BaSb2Te4 (R-3m)

This crystal was derived from CaBi2S4 (R-3m; itself a constructed crystal) by replacing Ca by Ba, then replacing S by Te, then replacing Bi by Sb.

The geometry is from r2SCAN+rVV10 (our DFT code, 500 eV cutoff) under symmetry constraints. Single-point runs followed with the hybrid HSE06 (VASP) and SCAN (VASP). Values from rVV10 (our DFT code) follow a separate relaxation.

Computing times, on virtual CPUs of a shared AMD EPYC server
Method | k-points | One run
r2SCAN+rVV10 (our DFT code) | 7×7×7 | 89 s on 1 CPU
r2SCAN+rVV10 (VASP) | 7×7×7 | not given
rVV10 (our DFT code) | 7×7×7 | 58 s on 1 CPU
SCAN (VASP) | 7×7×7 | not given
MGGAC (VASP) | 7×7×7 | not given
HSE06 (VASP) | 4×4×4 | not given
DD-RSH-CAM (VASP) | 4×4×4 | not given
One run is the wall time to compute the 7-atom cell from scratch, at fixed geometry with those k-points, plus any analysis of its bands, orbitals and charges, which differs between methods. One run of DD-RSH-CAM (VASP) leaves out the run for its permittivity.

Spin-orbit coupling is left out of the properties listed below, though the crystal holds Sb and Te.

Band gap (eV): r2SCAN+rVV10 gives 0.50, HSE06 gives 0.71, rVV10 gives 0.22, SCAN gives 0.36
Formation energy (eV/atom): r2SCAN+rVV10 gives −0.604, rVV10 gives −0.533
Volume per atom (Å³): r2SCAN+rVV10 gives 35.52, rVV10 gives 36.85
Bulk modulus (GPa): rVV10 gives 34
Harmonic-mean electron mass (m_e): r2SCAN+rVV10 gives 0.159, SCAN gives 0.143
Harmonic-mean hole mass (m_e): r2SCAN+rVV10 gives 0.25, SCAN gives 0.22
Shear modulus (GPa): rVV10 gives 19
Highest TO phonon at Γ (cm⁻¹): r2SCAN+rVV10 gives 166, rVV10 gives 153

In r2SCAN+rVV10 the gap is direct; the valence edge is mainly Te p; the conduction edge is mainly Sb p and Te s.

At 0 K, r2SCAN+rVV10 finds no imaginary vibration at the zone centre.

data_BaSb2Te4
_symmetry_space_group_name_H-M 'R-3m'
_symmetry_Int_Tables_number 166
_cell_length_a 4.444
_cell_length_b 4.444
_cell_length_c 43.619
_cell_angle_alpha 90
_cell_angle_beta 90
_cell_angle_gamma 120
loop_
_atom_site_label
_atom_site_fract_x
_atom_site_fract_y
_atom_site_fract_z
Te1 0 0 0.1334
Te2 0 0 0.2814
Ba1 0 0 0
Sb1 0 0 0.4299

Ba has 6 Te at 3.42 Å; Sb has 6 Te at 3.03 to 3.22 Å.